Relaxed structures: Fd-3m CoCr2O4(100) on C2/m Ga2O3(100)

1 cell of CoCr2O4(100) on 2 of Ga2O3(100), with [01-1] along [001]; the film is strained by +3.5% and −1.1% in the plane and −1.5% along its normal. The learned potential PET-MAD placed the film on the substrate, for up to three pairs of terminations. DFT then relaxed up to 6 Å on each side of the interface, with the rest of the substrate held and the rest of the film rigid, and the same atoms of each slab alone.

The interface (9 Co, 18 Cr, 32 Ga and 84 O atoms), relaxed in r2SCAN+rVV10:
143
Lattice="0 5.807 0 -6.0793 0 0 0 0 56" pbc="T T F"
O -4.562 1.219 6.853
O -1.522 1.219 6.853
O -4.56 4.522 6.871
O -1.52 4.522 6.871
Ga -3.042 5.777 7.13
Ga -0.002 5.777 7.13
Ga -4.56 2.866 7.73
Ga -1.52 2.866 7.73
O -3.04 2.854 8.792
O 0 2.854 8.792
O -3.04 5.8 9.02
O 0 5.8 9.02
Ga -4.559 5.769 10.035
Ga -1.52 5.769 10.035
Ga -3.042 2.958 10.741
Ga -0.002 2.958 10.741
O -4.561 1.573 10.945
O -1.521 1.573 10.945
O -4.561 4.153 10.876
O -1.522 4.153 10.876
O -3.04 2.749 12.764
O 0 2.749 12.764
O -3.04 0.141 12.852
O 0 0.141 12.852
Ga -4.559 1.353 12.932
Ga -1.52 1.353 12.932
Ga -3.04 4.341 13.74
Ga 0 4.341 13.74
O -4.559 4.299 14.779
O -1.52 4.299 14.779
O -4.559 1.485 14.863
O -1.52 1.485 14.863
Ga -3.04 1.442 15.901
Ga 0 1.442 15.901
Ga -4.559 4.431 16.709
Ga -1.52 4.431 16.709
O -3.04 5.643 16.789
O 0 5.643 16.789
O -3.04 3.035 16.877
O 0 3.035 16.877
O -4.559 4.206 18.706
O -1.52 4.206 18.706
O -4.559 1.599 18.794
O -1.52 1.599 18.794
Ga -3.04 2.811 18.874
Ga 0 2.811 18.874
Ga -4.559 5.799 19.681
Ga -1.52 5.799 19.681
O -3.04 5.756 20.72
O 0 5.756 20.72
O -3.04 2.943 20.804
O 0 2.943 20.804
Ga -4.559 2.9 21.843
Ga -1.52 2.9 21.843
Ga -3.04 0.081 22.65
Ga 0 0.081 22.65
O -4.559 1.293 22.73
O -1.52 1.293 22.73
O -4.559 4.492 22.819
O -1.52 4.492 22.819
O -6.061 5.665 24.637
O -3.052 5.661 24.631
O -6.065 3.077 24.726
O -3.049 3.069 24.701
Ga -4.554 4.281 24.818
Ga -1.522 4.266 24.809
Ga -6.031 1.461 25.575
Ga -3.064 1.46 25.561
O -1.512 1.409 26.515
O -4.542 1.428 26.655
O -1.541 4.395 26.726
O -4.55 4.391 26.772
Ga -0.019 4.303 27.748
Ga -3.033 4.434 27.83
Ga -1.54 1.483 28.371
Ga -4.474 1.593 28.624
O -0.052 2.659 28.567
O -2.983 0.254 28.689
O -2.953 2.801 28.701
O -0.102 0.076 28.759
O -4.773 1.375 30.533
O -4.853 4.228 30.546
Cr -5.726 5.682 30.657
Co -4.598 2.839 31.715
O -0.2 5.695 32.565
Cr -1.587 1.302 32.697
O -2.906 2.792 32.705
O -0.242 2.788 32.724
Cr -1.58 4.279 32.692
O -2.848 5.694 32.674
Co -4.548 5.7 33.558
O -1.565 1.494 34.622
O -1.565 4.093 34.619
O -4.606 1.485 34.745
Cr -3.099 2.795 34.676
Cr -0.039 2.793 34.666
O -4.606 4.103 34.743
Co -1.571 5.696 35.742
O -5.98 2.794 36.642
O -3.24 2.794 36.642
Cr -4.61 1.343 36.721
Cr -4.61 4.246 36.721
O -5.98 5.698 36.801
O -3.239 5.698 36.801
Co -1.57 2.794 37.7
O -4.61 1.208 38.696
O -4.61 4.38 38.696
O -1.57 1.208 38.836
O -1.57 4.38 38.836
Cr -3.09 5.697 38.766
Cr -0.051 5.698 38.766
Co -4.61 2.794 39.833
O -2.941 5.698 40.732
O -0.2 5.698 40.732
Cr -1.57 1.343 40.811
Cr -1.57 4.246 40.811
O -2.941 2.794 40.891
O -0.2 2.794 40.891
Co -4.61 5.698 41.789
O -1.57 1.476 42.786
O -1.57 4.112 42.786
O -4.61 1.477 42.926
Cr -3.09 2.794 42.856
Cr -0.051 2.794 42.856
O -4.61 4.112 42.926
Co -1.577 5.698 43.901
O -5.971 2.79 44.827
O -3.249 2.797 44.829
Cr -4.591 1.345 44.918
Cr -4.628 4.253 44.907
O -5.98 5.721 44.95
O -3.245 5.682 44.963
Co -1.568 2.744 45.864
O -4.597 1.173 46.925
O -4.646 4.449 46.88
Cr -3.062 5.649 46.906
Cr -0.099 5.759 46.879
O -1.628 1.134 47.048
O -1.507 4.376 47.086
Co -4.614 2.829 48.172
Cr -1.584 3.108 48.753
O -0.055 2.488 49.169
O -3.195 3.507 49.164

The strained slab of Fd-3m CoCr2O4(100) alone (9 Co, 18 Cr and 36 O atoms), relaxed in r2SCAN+rVV10:
63
Lattice="0 5.807 0 -6.0793 0 0 0 0 32" pbc="T T F"
O -4.428 1.338 6.704
O -5.022 4.193 6.736
Cr -5.325 5.787 7.203
Co -4.608 2.773 7.839
O -0.24 5.716 8.833
Cr -1.621 1.321 8.929
O -2.938 2.812 8.947
O -0.257 2.786 8.947
Cr -1.605 4.27 8.941
O -2.872 5.684 8.899
Co -4.545 5.696 9.82
O -1.589 1.494 10.859
Cr -3.121 2.797 10.92
Cr -0.054 2.789 10.903
O -1.579 4.097 10.855
O -4.625 1.484 10.992
O -4.629 4.102 10.994
Co -1.589 5.7 11.989
O -6.001 2.793 12.886
O -3.26 2.793 12.886
Cr -4.63 1.341 12.965
Cr -4.63 4.245 12.965
O -6 5.696 13.045
O -3.26 5.696 13.045
Co -1.59 2.793 13.944
O -4.63 1.207 14.941
O -4.63 4.378 14.94
Cr -3.111 5.696 15.011
Cr -0.071 5.696 15.01
O -1.591 1.207 15.08
O -1.59 4.379 15.08
Co -4.63 2.793 16.077
O -2.961 5.696 16.976
O -0.22 5.696 16.976
Cr -1.591 1.341 17.055
O -2.961 2.793 17.135
O -0.22 2.793 17.135
Cr -1.591 4.244 17.055
Co -4.63 5.696 18.034
O -1.591 1.475 19.03
O -1.591 4.11 19.03
Cr -3.111 2.793 19.1
Cr -0.071 2.793 19.101
O -4.63 1.475 19.17
O -4.63 4.11 19.17
Co -1.597 5.696 20.145
O -5.991 2.788 21.071
O -3.269 2.796 21.073
Cr -4.612 1.343 21.162
Cr -4.648 4.251 21.151
O -6.001 5.719 21.194
O -3.265 5.68 21.207
Co -1.588 2.742 22.108
O -4.666 4.448 23.124
Cr -0.119 5.757 23.123
O -4.617 1.171 23.169
Cr -3.082 5.648 23.15
O -1.648 1.133 23.292
O -1.528 4.375 23.33
Co -4.634 2.827 24.416
Cr -1.604 3.106 24.997
O -0.075 2.487 25.413
O -3.215 3.506 25.408

The interface (9 Co, 18 Cr, 32 Ga and 84 O atoms), relaxed in r2SCAN+rVV10:
143
Lattice="0 5.807 0 -6.0793 0 0 0 0 56" pbc="T T F"
O -4.562 1.219 6.627
O -1.522 1.219 6.627
O -4.56 4.522 6.646
O -1.52 4.522 6.646
Ga -3.042 5.777 6.904
Ga -0.002 5.777 6.904
Ga -4.56 2.866 7.505
Ga -1.52 2.866 7.505
O -3.04 2.854 8.567
O 0 2.854 8.567
O -3.04 5.8 8.795
O 0 5.8 8.795
Ga -4.559 5.769 9.809
Ga -1.52 5.769 9.809
Ga -3.042 2.958 10.515
Ga -0.002 2.958 10.515
O -4.561 1.573 10.72
O -1.521 1.573 10.72
O -4.561 4.153 10.65
O -1.522 4.153 10.65
O -3.04 2.749 12.539
O 0 2.749 12.539
O -3.04 0.141 12.627
O 0 0.141 12.627
Ga -4.559 1.353 12.707
Ga -1.52 1.353 12.707
Ga -3.04 4.341 13.515
Ga 0 4.341 13.515
O -4.559 1.485 14.637
O -1.52 1.485 14.637
O -4.559 4.299 14.553
O -1.52 4.299 14.553
Ga -3.04 1.442 15.676
Ga 0 1.442 15.676
Ga -4.559 4.431 16.484
Ga -1.52 4.431 16.484
O -3.04 5.643 16.564
O 0 5.643 16.564
O -3.04 3.035 16.652
O 0 3.035 16.652
O -4.559 4.206 18.48
O -1.52 4.206 18.48
O -4.559 1.599 18.568
O -1.52 1.599 18.568
Ga -3.04 2.811 18.648
Ga 0 2.811 18.648
Ga -4.559 5.799 19.456
Ga -1.52 5.799 19.456
O -3.04 5.756 20.495
O 0 5.756 20.495
O -3.04 2.943 20.579
O 0 2.943 20.579
Ga -4.559 2.9 21.617
Ga -1.52 2.9 21.617
Ga -3.04 0.081 22.425
Ga 0 0.081 22.425
O -4.559 1.293 22.505
O -1.52 1.293 22.505
O -4.559 4.492 22.593
O -1.52 4.492 22.593
O -3.029 5.669 24.42
O -0.01 5.668 24.418
O -3.03 3.077 24.514
O -0.01 3.068 24.498
Ga -4.564 4.268 24.591
Ga -1.516 4.283 24.603
Ga -3.002 1.461 25.371
Ga -0.031 1.46 25.37
O -4.555 1.422 26.336
O -1.517 1.429 26.452
O -4.574 4.394 26.518
O -1.513 4.4 26.557
Ga -3.059 4.314 27.543
Ga -6.066 4.434 27.611
Ga -4.601 1.528 28.197
Ga -1.468 1.537 28.449
O -3.083 2.684 28.41
O -6.021 0.252 28.484
O -6.054 2.807 28.497
O -3.073 0.088 28.561
O -1.72 1.326 30.384
Cr -2.953 5.731 30.527
O -4.2 4.455 30.682
Co -1.438 2.513 31.775
O -3.089 0.018 32.516
Cr -4.481 4.357 32.479
O -5.824 2.865 32.628
O -5.747 5.791 32.648
Cr -4.486 1.382 32.701
O -3.11 2.877 32.665
Co -1.369 5.78 33.521
O -4.46 1.607 34.59
Cr -5.984 2.918 34.628
Cr -2.943 2.919 34.626
O -4.463 4.194 34.551
O -1.422 1.601 34.685
O -1.423 4.211 34.694
Co -4.467 5.776 35.681
O -2.795 2.909 36.589
O -0.054 2.909 36.589
O -2.795 0.006 36.748
O -0.054 0.006 36.748
Cr -1.425 1.458 36.668
Cr -1.425 4.361 36.668
Co -4.464 2.909 37.646
O -1.425 1.323 38.643
O -1.425 4.495 38.643
Cr -5.985 0.006 38.713
Cr -2.945 0.006 38.713
O -4.464 1.323 38.783
O -4.464 4.495 38.783
Co -1.425 2.909 39.78
O -5.835 0.006 40.679
O -3.094 0.006 40.679
Cr -4.465 1.458 40.758
O -5.835 2.909 40.838
O -3.094 2.909 40.838
Cr -4.464 4.361 40.758
Co -1.425 0.006 41.736
O -4.465 1.592 42.733
O -4.464 4.227 42.733
Cr -5.984 2.909 42.803
Cr -2.945 2.909 42.803
O -1.425 1.592 42.873
O -1.425 4.227 42.873
Co -4.543 0.005 43.874
O -2.796 0.04 44.83
O -2.779 2.894 44.766
O -0.07 2.907 44.775
Cr -1.422 4.376 44.847
Cr -1.404 1.459 44.852
O -0.093 0.015 45.012
Co -4.476 2.784 45.814
Cr -3.068 0.035 46.709
O -1.56 4.538 46.796
O -1.522 1.33 46.933
O -4.39 4.43 46.893
O -4.505 1.226 46.982
Cr -6.039 0.008 47.107
Co -1.982 2.962 47.881
Cr -4.532 4.148 48.808
O -5.952 5.167 48.893
O -3.111 3.305 49.315

The strained slab of Fd-3m CoCr2O4(100) alone (9 Co, 18 Cr and 36 O atoms), relaxed in r2SCAN+rVV10:
63
Lattice="0 5.807 0 -6.0793 0 0 0 0 33.6" pbc="T T F"
O -2.049 1.383 7.527
O -3.949 4.661 7.701
Cr -2.473 5.552 7.962
Co -1.46 2.565 8.769
Cr -4.475 4.408 9.533
O -5.761 0.049 9.616
O -5.833 2.91 9.63
O -3.079 0.03 9.737
Cr -4.483 1.438 9.712
O -3.126 2.92 9.721
Co -1.304 0.018 10.615
O -4.48 1.64 11.607
O -4.494 4.228 11.587
O -1.429 1.64 11.735
Cr -5.999 2.949 11.66
Cr -2.959 2.956 11.664
O -1.428 4.24 11.744
Co -4.472 0.008 12.716
O -2.802 2.945 13.631
O -0.061 2.945 13.631
Cr -1.432 1.493 13.711
Cr -1.432 4.397 13.71
O -2.802 0.041 13.79
O -0.061 0.041 13.79
Co -4.471 2.945 14.689
O -1.431 1.359 15.686
O -1.432 4.53 15.686
Cr -5.991 0.041 15.756
Cr -2.952 0.041 15.756
O -4.471 1.359 15.825
O -4.471 4.531 15.825
Co -1.432 2.945 16.822
O -5.842 0.041 17.721
O -3.101 0.041 17.721
Cr -4.471 1.493 17.8
Cr -4.471 4.396 17.801
O -5.842 2.945 17.88
O -3.101 2.945 17.88
Co -1.431 0.041 18.779
O -4.471 1.627 19.776
Cr -5.991 2.945 19.846
Cr -2.952 2.945 19.846
O -4.471 4.262 19.776
O -1.431 1.627 19.915
O -1.432 4.262 19.915
Co -4.55 0.041 20.917
O -2.786 2.929 21.808
O -0.077 2.942 21.817
O -2.803 0.075 21.872
Cr -1.411 1.494 21.895
Cr -1.429 4.411 21.889
O -0.1 0.051 22.054
Co -4.483 2.82 22.857
Cr -3.075 0.07 23.751
O -1.566 4.573 23.838
O -4.397 4.466 23.935
O -4.511 1.261 24.024
O -1.529 1.365 23.976
Cr -6.045 0.043 24.149
Co -1.988 2.998 24.923
Cr -4.538 4.183 25.851
O -5.958 5.202 25.935
O -3.118 3.341 26.357
